Relaxed structures from a DFT study of Si on As's site at the Ga core of the 90° Shockley partial in GaAs (F-43m)

They can include metastable forms and reference structures, such as a clean host or a free molecule. Learned potentials proposed many of the starting structures, and made any amorphous part.

The defect in the dipole's cell (As287Ga288Si, charge +2, net moment 1 μB), relaxed in r2SCAN:
576
Lattice="19.6274 -19.6999 0.0151 21.968 19.6999 -0.0305 0 0 16.0337" pbc="T T T"
As 15.688 -13.532 0.008
As 22.635 -13.54 0.007
Ga 18.008 -12.71 0.01
Ga 24.92 -12.696 0.012
As 10.981 -10.269 0.015
As 17.969 -10.248 0.011
As 24.885 -10.249 0.01
Ga 13.307 -9.417 0.006
Ga 20.289 -9.436 0.01
Ga 27.181 -9.433 0.003
As 20.317 -6.975 0.014
As 27.198 -6.986 0.009
Ga 22.636 -6.156 0.011
Ga 29.5 -6.19 0.025
Ga 15.68 -6.139 0.018
As 15.781 -3.671 0.035
As 22.751 -3.695 0.011
As 29.558 -3.735 0.016
Ga 18.152 -2.872 0.026
Ga 25.072 -2.864 0.002
As 3.448 -0.431 0.027
As 18.467 -0.421 0.046
Ga 20.815 0.425 0.014
As 35.457 2.825 0
As 21.131 2.869 0.008
Ga 16.634 3.75 0.003
Ga 23.47 3.707 0.002
Ga 37.77 3.71 -0.017
As 30.604 6.095 0.028
As 16.699 6.186 0.01
As 23.58 6.16 0.001
Ga 32.943 6.943 -0.005
Ga 19.001 6.991 0.002
Ga 25.913 6.97 0.003
As 12.134 9.438 -0.008
As 19.019 9.438 0.005
As 25.947 9.43 -0.004
Ga 14.433 10.227 0.03
Ga 28.274 10.247 0.005
Ga 21.318 10.262 -0.006
As 21.276 12.716 -0.013
As 28.248 12.713 -0.016
Ga 16.691 13.475 -0.009
Ga 23.578 13.534 -0.021
Ga 18.855 16.804 -0.025
Ga 30.591 3.612 0.084
As 14.405 12.661 0.072
Ga 31.871 -3.008 0.217
Ga 13.848 0.649 0.214
As 32.435 -0.62 0.722
Ga 11.435 0.639 1.528
As 34.731 -0.612 1.737
As 12.142 -3.55 1.937
Ga 24.311 0.426 1.941
As 10.994 3.02 1.889
As 16.998 -16.816 2.006
Ga 19.303 -15.985 2.009
As 19.18 -13.533 2.01
As 26.07 -13.542 2.002
Ga 14.475 -12.75 2.014
Ga 21.484 -12.716 2.009
As 14.465 -10.266 2.011
As 21.442 -10.261 2.01
As 28.311 -10.259 2.002
Ga 30.614 -9.492 2.008
Ga 9.813 -9.421 2.02
Ga 16.798 -9.437 2.017
Ga 23.744 -9.439 2.012
As 30.603 -7.068 2.014
As 16.829 -6.965 2.027
As 23.766 -6.985 2.012
As 9.811 -6.934 2.006
Ga 19.168 -6.158 2.02
Ga 26.069 -6.173 2.009
Ga 12.143 -6.051 1.97
As 4.994 -3.709 2.001
As 19.285 -3.694 2.03
As 26.159 -3.717 2.005
Ga 35.107 -3.03 2.008
Ga 7.311 -2.878 2.013
Ga 14.572 -2.86 2.023
Ga 21.628 -2.864 2.012
Ga 28.463 -2.93 2.017
As 28.785 -0.475 1.951
As 6.985 -0.419 2.047
As 21.946 -0.414 1.999
Ga 4.616 0.415 2.01
Ga 39.291 0.433 1.964
As 4.278 2.866 1.991
As 17.689 2.881 2.018
As 24.629 2.869 1.993
Ga 34.164 3.568 2.005
Ga 6.552 3.709 1.977
Ga 20.014 3.703 2.011
Ga 27.008 3.664 1.999
Ga 13.227 3.898 1.957
As 27.085 6.13 2.001
As 34.106 6.067 1.992
As 20.12 6.156 2.008
As 13.277 6.297 2.006
Ga 29.436 6.927 2.038
Ga 8.712 7.011 1.966
Ga 15.589 7.019 2.013
Ga 22.433 6.983 2.004
As 15.587 9.447 2.03
As 22.465 9.439 2.001
As 29.456 9.411 2.01
Ga 17.879 10.257 2.01
Ga 24.78 10.255 1.997
As 17.836 12.701 2.008
As 24.746 12.714 1.987
Ga 20.122 13.531 1.994
Ga 27.062 13.531 1.987
As 20.011 15.983 1.979
Ga 22.292 16.817 1.972
As 21.985 19.275 1.972
Ga 32.889 -6.29 2.12
As 14.994 -0.4 2.111
Ga 17.387 0.437 2.055
As 31.713 2.769 2.138
As 32.853 -3.861 2.242
Ga 31.032 0.397 2.452
Si 10.725 -0.349 3.65
Ga 10.898 -2.739 3.938
As 38.091 -0.426 3.906
Ga 27.637 0.405 3.904
Ga 35.704 0.417 3.875
Ga 9.912 3.81 3.941
As 20.466 -16.825 4.008
Ga 22.758 -15.999 4.008
As 15.683 -13.544 4.012
As 22.634 -13.549 4.011
Ga 18.005 -12.719 4.012
Ga 24.924 -12.73 4.006
As 10.977 -10.277 4.022
As 17.971 -10.259 4.015
As 24.872 -10.284 4.011
Ga 27.161 -9.474 4.007
Ga 13.297 -9.401 4.006
Ga 20.29 -9.444 4.013
As 20.322 -6.985 4.016
As 27.156 -7.042 4.013
As 13.308 -6.908 3.988
Ga 29.463 -6.327 4.018
Ga 22.636 -6.159 4.013
Ga 8.61 -6.126 4.014
Ga 15.662 -6.121 4.027
As 29.455 -3.914 4.006
As 36.241 -3.758 4.031
As 8.568 -3.661 4.005
As 22.749 -3.702 4.01
As 15.744 -3.643 4.042
Ga 3.795 -2.894 4.006
Ga 18.131 -2.858 4.026
Ga 25.065 -2.877 4.004
As 3.486 -0.435 3.994
As 25.334 -0.424 3.978
Ga 1.158 0.421 3.985
Ga 20.827 0.425 4.021
Ga 8.265 0.452 3.963
As 28.147 2.825 4.027
As 7.695 2.875 3.977
As 21.137 2.87 4.01
As 35.428 2.858 3.993
As 14.287 3.034 3.994
Ga 23.478 3.698 4
Ga 37.767 3.699 3.973
Ga 16.629 3.753 4.025
As 9.866 6.236 3.97
As 16.693 6.192 4.025
As 23.584 6.155 4.003
Ga 32.942 6.931 4.005
Ga 19.001 6.988 4.014
Ga 25.917 6.967 4.002
Ga 12.143 7.053 4.018
As 19.018 9.434 4.012
As 25.949 9.43 3.999
As 12.132 9.471 4.018
Ga 14.445 10.215 4.045
Ga 28.277 10.249 4.007
Ga 21.318 10.26 4.007
As 21.276 12.713 3.999
As 28.257 12.719 3.991
Ga 16.693 13.494 4.02
Ga 23.578 13.53 3.992
As 23.463 15.985 3.978
Ga 18.859 16.823 3.977
As 18.445 -0.406 4.078
Ga 14.166 0.634 4.138
Ga 30.572 3.605 4.132
As 30.596 6.089 4.072
As 14.424 12.64 4.083
Ga 31.664 -3.037 4.246
As 31.147 -0.635 4.774
As 28.842 -0.621 5.765
Ga 11.031 0.649 5.765
As 34.783 -0.476 5.922
As 6.989 -0.401 5.935
Ga 39.269 0.424 5.919
As 22.001 19.286 5.948
As 16.979 -16.822 6.009
Ga 19.292 -15.996 6.009
As 19.171 -13.541 6.017
As 26.075 -13.539 6.006
Ga 14.513 -12.706 6.017
Ga 21.478 -12.725 6.015
As 21.434 -10.269 6.019
As 28.313 -10.25 6.012
As 14.483 -10.237 6.006
Ga 30.61 -9.464 6.041
Ga 9.813 -9.424 6.03
Ga 16.813 -9.426 6.016
Ga 23.735 -9.449 6.012
As 16.843 -6.962 6.014
As 23.752 -6.998 6.018
As 30.602 -7.039 6.046
As 9.81 -6.937 6.02
Ga 19.178 -6.155 6.016
Ga 26.054 -6.2 6.017
Ga 12.143 -6.06 5.996
As 26.118 -3.755 6.017
As 5.001 -3.708 6.011
As 19.296 -3.696 6.013
As 12.147 -3.563 5.952
Ga 28.418 -3.024 5.99
Ga 7.312 -2.862 5.997
Ga 21.636 -2.867 6.013
Ga 35.081 -2.938 6.018
Ga 14.556 -2.803 6.042
As 21.953 -0.418 6.013
Ga 4.634 0.413 5.965
Ga 24.283 0.437 5.996
As 4.287 2.866 5.986
As 17.691 2.886 6.033
As 24.611 2.879 6.011
As 11.006 3.046 5.989
Ga 6.558 3.712 5.984
Ga 20.021 3.701 6.016
Ga 26.973 3.692 6.003
Ga 34.244 3.687 6.035
As 27.073 6.15 6.014
As 34.159 6.147 6.008
As 20.125 6.158 6.018
As 13.281 6.259 6.021
Ga 8.717 7.016 5.981
Ga 15.587 7.013 6.041
Ga 22.44 6.98 6.01
Ga 29.419 6.956 6.049
As 15.588 9.443 6.05
As 22.47 9.438 6.009
As 29.451 9.429 6.02
Ga 17.885 10.247 6.019
Ga 24.786 10.253 6.005
As 17.847 12.687 6.013
As 24.751 12.713 5.997
Ga 20.127 13.54 6.002
Ga 27.067 13.531 5.995
As 20.016 15.996 5.985
Ga 22.3 16.827 5.982
Ga 32.899 -6.278 6.098
Ga 17.291 0.449 6.084
Ga 13.286 3.845 6.057
As 32.867 -3.847 6.175
As 14.827 -0.327 6.248
As 31.914 2.824 6.151
Ga 32.555 0.444 6.457
As 10.274 -0.415 7.803
Ga 10.843 -2.84 7.932
As 25.484 -0.42 7.941
Ga 27.885 0.418 7.899
Ga 35.942 0.393 7.877
As 20.464 -16.825 8.008
Ga 22.756 -16.001 8.005
As 15.688 -13.532 8.023
As 22.64 -13.545 8.013
Ga 18.009 -12.709 8.024
Ga 24.923 -12.698 8
As 10.981 -10.268 8.037
As 17.969 -10.248 8.024
As 24.886 -10.249 8.012
Ga 13.309 -9.42 8.011
Ga 20.289 -9.434 8.023
Ga 27.18 -9.427 8.012
As 20.317 -6.974 8.026
As 27.197 -6.982 8.023
As 13.336 -6.941 7.982
Ga 22.635 -6.154 8.023
Ga 29.5 -6.189 8.042
Ga 8.598 -6.139 8.027
Ga 15.683 -6.137 8.015
As 36.234 -3.782 8.005
As 8.516 -3.676 8.022
As 15.79 -3.67 8
As 22.749 -3.692 8.022
As 29.557 -3.734 8.034
Ga 3.824 -2.869 8.021
Ga 18.16 -2.869 8.015
Ga 25.07 -2.862 8.014
As 3.555 -0.407 8.011
As 18.501 -0.421 8.019
As 38.243 -0.431 7.956
Ga 1.179 0.42 7.99
Ga 7.958 0.431 8.011
Ga 20.835 0.428 8
As 35.458 2.827 8.016
As 7.661 2.892 7.998
As 21.14 2.874 8.022
As 28.182 2.854 7.985
Ga 23.475 3.71 8.015
Ga 37.772 3.711 7.998
Ga 9.885 3.82 8.012
Ga 16.67 3.787 8.049
As 30.603 6.096 8.047
As 9.852 6.242 7.989
As 16.726 6.215 8.041
As 23.583 6.164 8.019
Ga 32.942 6.945 8.015
Ga 12.144 7.029 8.028
Ga 19.022 7.012 8.027
Ga 25.915 6.973 8.02
As 12.136 9.449 8.021
As 25.948 9.433 8.015
As 19.032 9.455 8.026
Ga 28.275 10.249 8.024
Ga 21.33 10.276 8.014
As 21.288 12.73 8.007
As 28.249 12.715 8.007
Ga 16.694 13.479 8.011
Ga 23.592 13.548 8.002
As 23.486 16.005 7.989
Ga 18.858 16.806 7.993
As 14.391 3.037 8.052
Ga 30.589 3.612 8.102
Ga 14.436 10.233 8.056
As 14.407 12.667 8.093
Ga 31.87 -3.007 8.235
Ga 13.879 0.674 8.38
As 32.432 -0.62 8.741
Ga 11.67 0.641 9.468
As 34.729 -0.61 9.753
As 12.245 -3.591 9.891
As 17.005 -16.813 10.018
Ga 19.311 -15.984 10.018
As 19.183 -13.531 10.023
As 26.055 -13.502 10.003
Ga 14.477 -12.746 10.028
Ga 21.488 -12.716 10.018
As 14.466 -10.262 10.022
As 21.441 -10.26 10.023
As 28.305 -10.234 10.016
Ga 30.612 -9.48 10.032
Ga 9.817 -9.407 10.043
Ga 16.798 -9.431 10.03
Ga 23.744 -9.439 10.02
As 30.602 -7.059 10.033
As 16.828 -6.958 10.034
As 23.763 -6.984 10.025
As 9.829 -6.914 10.027
Ga 19.166 -6.151 10.031
Ga 26.065 -6.169 10.023
Ga 12.176 -6.075 9.969
As 5.035 -3.675 10.032
As 19.282 -3.687 10.035
As 26.153 -3.713 10.021
Ga 35.107 -3.027 10.025
Ga 21.625 -2.86 10.023
Ga 28.459 -2.928 10.034
Ga 14.676 -2.817 10.009
As 28.777 -0.472 9.968
As 21.947 -0.41 10.005
Ga 4.683 0.422 10.042
Ga 24.309 0.428 9.953
Ga 39.312 0.436 9.967
As 4.254 2.867 10.002
As 17.733 2.88 10.041
As 24.632 2.872 10.01
As 10.988 2.963 9.973
Ga 34.165 3.569 10.022
Ga 20.034 3.711 10.034
Ga 27.008 3.667 10.017
Ga 6.496 3.761 9.974
Ga 13.226 3.861 10.019
As 27.088 6.135 10.018
As 34.108 6.068 10.009
As 20.137 6.164 10.029
As 13.282 6.272 10.04
Ga 8.7 7.041 9.981
Ga 15.587 7.014 10.042
Ga 22.445 6.994 10.025
As 29.463 9.421 10.028
As 22.478 9.451 10.02
Ga 17.88 10.259 10.031
Ga 24.792 10.271 10.017
As 17.839 12.703 10.026
As 24.766 12.732 10.009
Ga 20.125 13.535 10.012
Ga 27.084 13.562 10.012
As 20.017 15.988 9.996
Ga 22.298 16.823 9.988
As 22.016 19.283 9.963
Ga 32.889 -6.286 10.139
Ga 7.355 -2.806 10.058
As 15.228 -0.405 10.101
As 7.072 -0.343 10.148
Ga 17.508 0.426 10.064
Ga 29.438 6.934 10.056
As 15.589 9.444 10.052
As 31.712 2.769 10.155
As 32.853 -3.858 10.261
Ga 31.027 0.398 10.47
As 11.801 -0.389 11.713
Ga 11.176 -2.779 11.941
As 38.1 -0.423 11.911
Ga 27.63 0.406 11.924
Ga 35.71 0.419 11.887
As 20.457 -16.824 12.026
Ga 22.744 -15.993 12.026
As 15.686 -13.539 12.028
As 22.627 -13.544 12.027
Ga 18.008 -12.714 12.027
Ga 24.913 -12.717 12.023
As 10.984 -10.274 12.039
As 17.97 -10.252 12.031
As 24.866 -10.273 12.028
Ga 27.154 -9.462 12.024
Ga 13.306 -9.401 12.024
Ga 20.29 -9.439 12.029
As 20.316 -6.978 12.033
As 27.151 -7.032 12.03
As 13.322 -6.912 12.007
Ga 29.46 -6.32 12.035
Ga 22.632 -6.158 12.03
Ga 15.674 -6.116 12.044
Ga 8.673 -6.025 12.034
As 29.452 -3.909 12.023
As 36.241 -3.757 12.047
As 22.74 -3.699 12.029
As 8.698 -3.513 12.029
Ga 3.795 -2.882 12.022
Ga 18.15 -2.852 12.047
Ga 25.057 -2.875 12.023
As 3.485 -0.422 12.004
As 25.324 -0.421 11.999
Ga 1.157 0.423 11.994
As 28.145 2.826 12.044
As 14.301 2.882 11.989
As 21.156 2.874 12.033
As 35.433 2.859 12.008
As 7.583 3.002 11.997
Ga 16.592 3.706 12.03
Ga 23.49 3.706 12.021
Ga 37.772 3.703 11.987
Ga 9.846 3.847 11.967
As 16.69 6.155 12.039
As 23.598 6.166 12.023
As 9.848 6.268 11.974
Ga 32.945 6.933 12.022
Ga 18.991 6.975 12.029
Ga 25.93 6.985 12.02
Ga 12.136 7.052 12.031
As 19.017 9.425 12.028
As 12.13 9.471 12.036
As 25.971 9.454 12.017
Ga 21.315 10.258 12.023
Ga 28.303 10.289 12.023
As 21.277 12.712 12.015
As 28.307 12.775 12.009
Ga 16.692 13.494 12.037
Ga 23.579 13.534 12.008
As 23.465 15.989 11.994
Ga 18.858 16.825 11.991
As 15.769 -3.645 12.06
As 18.514 -0.407 12.108
Ga 14.082 0.41 12.084
Ga 20.865 0.425 12.053
Ga 30.572 3.607 12.149
As 30.598 6.091 12.088
Ga 14.442 10.215 12.062
As 14.424 12.64 12.101
Ga 8.097 0.615 12.239
Ga 31.662 -3.034 12.263
As 31.144 -0.633 12.791
Ga 10.322 0.637 13.31
As 28.839 -0.62 13.782
As 34.787 -0.475 13.935
Ga 39.262 0.424 13.93
As 10.944 2.948 13.925
As 16.977 -16.821 14.027
Ga 19.289 -15.993 14.031
As 19.17 -13.538 14.035
As 26.052 -13.5 14.041
Ga 14.515 -12.703 14.036
Ga 21.477 -12.722 14.035
As 21.432 -10.266 14.037
As 14.483 -10.233 14.03
As 28.307 -10.238 14.028
Ga 9.817 -9.414 14.041
Ga 16.813 -9.421 14.038
Ga 23.735 -9.45 14.036
As 16.84 -6.956 14.042
As 23.75 -6.998 14.038
As 9.826 -6.923 14.034
Ga 19.176 -6.151 14.042
Ga 26.052 -6.2 14.038
Ga 12.168 -6.077 14.029
As 26.115 -3.754 14.035
As 5.004 -3.709 14.017
As 19.29 -3.692 14.048
As 12.217 -3.587 14.031
Ga 28.416 -3.023 14.009
Ga 21.633 -2.866 14.041
Ga 35.082 -2.937 14.033
Ga 7.311 -2.835 14.006
As 6.802 -0.412 14.046
Ga 4.507 0.419 14.048
Ga 24.284 0.437 14.029
As 4.248 2.876 14.021
As 17.695 2.872 14.039
As 24.614 2.88 14.034
Ga 20.019 3.697 14.032
Ga 26.975 3.695 14.023
Ga 6.503 3.763 14.022
Ga 13.219 3.756 13.966
As 34.163 6.147 14.024
As 13.26 6.194 14.014
As 20.124 6.153 14.033
As 27.077 6.154 14.032
Ga 8.704 7.032 13.989
Ga 15.56 6.981 14.038
Ga 22.439 6.979 14.025
As 22.47 9.436 14.024
As 29.457 9.437 14.035
Ga 17.873 10.232 14.031
Ga 24.787 10.253 14.02
As 17.841 12.676 14.028
As 24.753 12.712 14.011
Ga 20.119 13.533 14.016
Ga 27.069 13.535 14.005
As 20.008 15.99 14
Ga 22.289 16.824 13.993
As 21.987 19.285 13.955
Ga 30.607 -9.46 14.053
As 30.601 -7.035 14.061
Ga 32.898 -6.276 14.113
Ga 14.616 -2.808 14.086
As 21.954 -0.417 14.059
Ga 17.329 0.433 14.104
Ga 34.247 3.687 14.05
Ga 29.422 6.961 14.064
As 15.577 9.418 14.061
As 32.867 -3.845 14.19
As 14.927 -0.35 14.229
As 31.916 2.824 14.166
Ga 32.557 0.445 14.471
As 10.312 -0.371 15.631
Ga 10.834 -2.794 15.949
Ga 27.889 0.417 15.919
Ga 35.942 0.391 15.893
Ga 9.867 3.812 15.923
As 20.453 -16.824 16.037
Ga 22.745 -15.994 16.04
As 13.332 -6.936 16.03
Ga 8.6 -6.139 16.035
As 36.231 -3.785 16.021
As 8.516 -3.674 16.019
Ga 3.799 -2.886 16.025
As 25.49 -0.423 15.965
As 38.242 -0.432 15.972
Ga 1.109 0.417 16.027
Ga 7.955 0.41 16.019
As 7.649 2.874 15.997
As 28.184 2.853 16.002
As 14.316 3.022 16.02
As 9.844 6.234 15.985
Ga 12.138 7.015 16.008
As 23.466 15.99 15.998
